Relaxed point defects in Na2Cu2MgZnTe4 (Pm)

Each is one defect in a periodic cell, named by the atoms that it adds and removes. Nearby atoms may have rearranged, and its site needn't be the most stable one. Unless it was free, the lattice is the bulk crystal's, which may come from another functional.

One interstitial H atom (Cu10HMg5Na10Te20Zn5, charge +1), loosely relaxed in r2SCAN:
51
Lattice="-7.6238 0 -7.9238 7.623 -8.7911 0.0008 -7.6222 -4.3955 7.9223" pbc="T T T"
Na -7.596 -0.005 -7.897
Te -1.242 -6.61 -5.909
Te -5.146 -4.419 -5.856
Zn -6.392 -2.232 -4.867
Mg -2.547 -4.409 -4.769
Mg -2.546 -8.806 -4.74
H 1.017 -4.572 -2.319
Te -6.399 -10.984 -2.153
Te 1.25 -6.723 -2.244
Te -6.395 -6.602 -2.169
Te -6.378 -2.218 -2.195
Cu 2.62 -8.91 -2.139
Cu -5.107 -8.794 -2.042
Te -2.573 -8.8 -1.953
Te 5.115 -8.824 -1.958
Cu -8.925 -6.599 -2.019
Cu -1.275 -6.628 -2.011
Te -10.168 -4.387 -1.965
Cu -5.091 -4.42 -2.048
Te -2.55 -4.424 -1.98
Cu -8.903 -2.191 -2.04
Cu -1.251 -2.249 -2.012
Na -3.85 -10.978 0.041
Na 0.014 -8.86 0.03
Na -7.583 -8.783 0.007
Na 3.76 -6.655 0.031
Na -11.467 -6.576 0.036
Na -3.878 -6.602 0.032
Na -7.602 -4.394 -0.012
Na -0.03 -4.394 0.05
Na -3.855 -2.206 0.013
Te -8.852 -6.609 2.022
Te -1.218 -6.609 2.029
Te -1.231 -2.205 2.036
Te -1.22 -11.015 2.052
Te 2.478 -8.81 2.111
Te -12.75 -4.431 2.089
Te -5.135 -4.393 2.092
Te -5.137 -8.804 2.152
Zn -6.397 -11.032 2.978
Zn -6.393 -6.566 3.025
Zn 1.24 -10.999 3.098
Zn 1.245 -6.609 3.084
Mg -2.506 -8.806 3.162
Mg -10.15 -4.417 3.176
Mg -2.532 -4.413 3.172
Cu -5.101 -8.806 5.718
Te -6.354 -6.523 5.715
Cu -1.3 -10.991 5.922
Cu -5.062 -4.336 5.895
Te -2.585 -8.8 5.96

One interstitial H atom (Cu10HMg5Na10Te20Zn5, charge -1), loosely relaxed in r2SCAN:
51
Lattice="-7.6238 0 -7.9238 7.623 -8.7911 0.0008 -7.6222 -4.3955 7.9223" pbc="T T T"
Te -1.302 -6.69 -5.776
Te -5.163 -4.429 -5.802
Zn -6.409 -2.216 -4.888
Mg -2.64 -9.104 -4.733
Mg -2.569 -4.431 -4.726
H -11.12 -2.187 -4.157
Te -6.421 -2.199 -2.21
Cu 2.53 -8.815 -2.078
Te -6.392 -6.606 -2.119
Te 1.246 -6.605 -2.145
Cu -5.122 -8.817 -1.964
Te 5.069 -8.74 -1.977
Cu -8.94 -6.635 -2.026
Cu -1.292 -6.582 -2.001
Cu -5.137 -4.398 -1.996
Cu -8.945 -2.199 -1.97
Te -2.579 -8.774 -1.929
Te -10.2 -4.419 -1.934
Te -2.59 -4.383 -1.95
Cu -1.305 -2.175 -1.856
Na -7.629 -13.053 -0.065
Na -7.687 -8.846 0.01
Na -11.532 -6.629 -0.001
Na 3.817 -6.612 0.017
Na 0.031 -4.503 -0.033
Na -3.954 -2.171 -0.041
Na -3.844 -10.991 0.112
Na -0.078 -8.792 0.098
Na -3.843 -6.582 0.066
Na -7.685 -4.338 0.05
Te -1.119 -2.198 1.741
Te 2.428 -8.729 2.017
Te -5.199 -4.424 2.011
Te -5.246 -8.777 2.119
Te -8.919 -6.604 2.053
Te -12.821 -4.4 2.097
Te -1.322 -10.96 2.151
Te -1.308 -6.496 2.168
Zn -6.447 -11.001 3.112
Zn -6.447 -6.559 3.103
Zn 1.176 -6.603 3.145
Mg -2.638 -8.752 3.183
Mg -10.242 -4.389 3.168
Mg -2.644 -4.079 3.186
Zn 2.531 -10.968 3.523
Cu -1.338 -10.991 4.823
Te 1.167 -10.979 5.758
Te -6.396 -6.581 5.751
Cu -5.097 -8.784 5.852
Cu -5.122 -4.37 5.913
Te -2.558 -8.861 5.969

One interstitial H atom (Cu20HMg10Na20Te40Zn10, atomic moments summing to 0.7 μB), relaxed in r2SCAN:
101
Lattice="7.6222 -8.7911 -7.9223 7.6238 -8.7911 7.9238 -15.246 -4.3955 -0.0015" pbc="T T T"
Te -8.919 -11.004 -5.955
Te -1.221 -11.006 -5.929
Te 6.387 -10.987 -5.904
Te 2.46 -8.788 -5.84
Te -5.239 -13.03 -5.721
Zn 1.234 -10.986 -4.851
Mg -2.476 -8.762 -4.877
Mg -2.601 -13.174 -4.784
Mg 5.066 -13.184 -4.798
Zn 8.868 -10.902 -4.848
Mg 5.065 -8.805 -4.762
Zn 1.267 -6.57 -4.85
Zn -6.659 -10.666 -4.632
H -7.12 -9.067 -3.897
Cu -5.659 -8.833 -3.221
Te 1.248 -15.376 -2.18
Te 8.841 -15.376 -2.202
Te 1.153 -10.959 -2.186
Te 8.843 -11.017 -2.167
Cu -1.42 -10.894 -2.187
Cu -1.398 -6.67 -2.197
Te -6.406 -6.55 -2.161
Te 1.17 -6.602 -2.183
Cu -1.283 -15.394 -2.077
Cu 6.304 -15.36 -2.058
Cu 10.131 -13.196 -2.083
Cu 2.46 -13.137 -2.105
Te -2.842 -8.788 -2.142
Cu 2.463 -8.782 -2.068
Cu -8.944 -6.587 -2.055
Cu 2.504 -4.419 -2.061
Te -2.58 -17.582 -2.012
Cu 2.513 -17.573 -2.023
Te 5.048 -17.573 -1.978
Cu -5.072 -13.274 -2.018
Te -2.549 -13.196 -1.997
Te 5.016 -13.163 -2.014
Cu 6.31 -10.976 -2.049
Te -10.191 -8.816 -1.973
Te 5.004 -8.801 -1.975
Te -2.578 -4.401 -1.987
Te -6.377 -11.13 -1.944
Cu -8.91 -11.029 -1.935
Na -0.007 -17.58 -0.054
Na 7.63 -17.571 -0.056
Na -0.007 -13.174 -0.051
Na -7.551 -8.782 -0.066
Na -0.126 -8.785 -0.104
Na -7.625 -4.382 -0.054
Na -0.014 -4.407 -0.051
Na 3.724 -19.833 0.002
Na -3.835 -15.404 0.003
Na 11.354 -15.382 -0.032
Na 3.769 -15.292 -0.043
Na 7.633 -13.159 -0.039
Na -3.87 -10.964 0.005
Na 3.702 -10.981 -0.009
Na 7.602 -8.861 0.025
Na -3.917 -6.628 -0.041
Na 3.699 -6.585 -0.001
Na -11.536 -6.536 0.034
Na -3.877 -2.192 -0.007
Te 2.593 -17.474 1.895
Te -1.202 -15.384 2.027
Te 6.44 -15.331 1.993
Te -8.868 -10.987 2.008
Te -1.244 -10.981 2.022
Te 6.38 -10.981 2.047
Te -8.872 -6.576 2.013
Te -1.256 -6.596 2.006
Te -5.148 -13.186 2.103
Te 10.12 -13.166 2.1
Te 2.467 -13.146 2.087
Te -5.158 -8.778 2.098
Te 2.442 -8.765 2.061
Te -5.167 -4.391 2.08
Te 2.448 -4.349 2.083
Zn 1.221 -6.559 3.047
Zn 1.269 -15.368 3.068
Zn -6.399 -10.983 3.067
Zn 1.232 -10.959 3.069
Zn 8.863 -10.984 3.082
Mg -10.175 -8.784 3.123
Mg 5.049 -8.771 3.143
Zn -6.401 -6.585 3.074
Mg -2.501 -17.583 3.172
Mg -2.534 -13.19 3.155
Mg 5.074 -13.179 3.159
Mg -2.556 -8.788 3.165
Te -6.39 -10.975 5.736
Te 1.229 -10.968 5.74
Cu -5.13 -13.179 5.829
Cu 2.513 -13.157 5.804
Te 8.866 -10.997 5.756
Cu 2.505 -8.773 5.837
Te -2.591 -13.179 5.937
Cu -8.926 -10.99 5.858
Cu -1.307 -10.984 5.87
Cu 6.326 -10.991 5.862
Te 5.045 -8.792 5.93
Na -7.593 -13.197 7.887
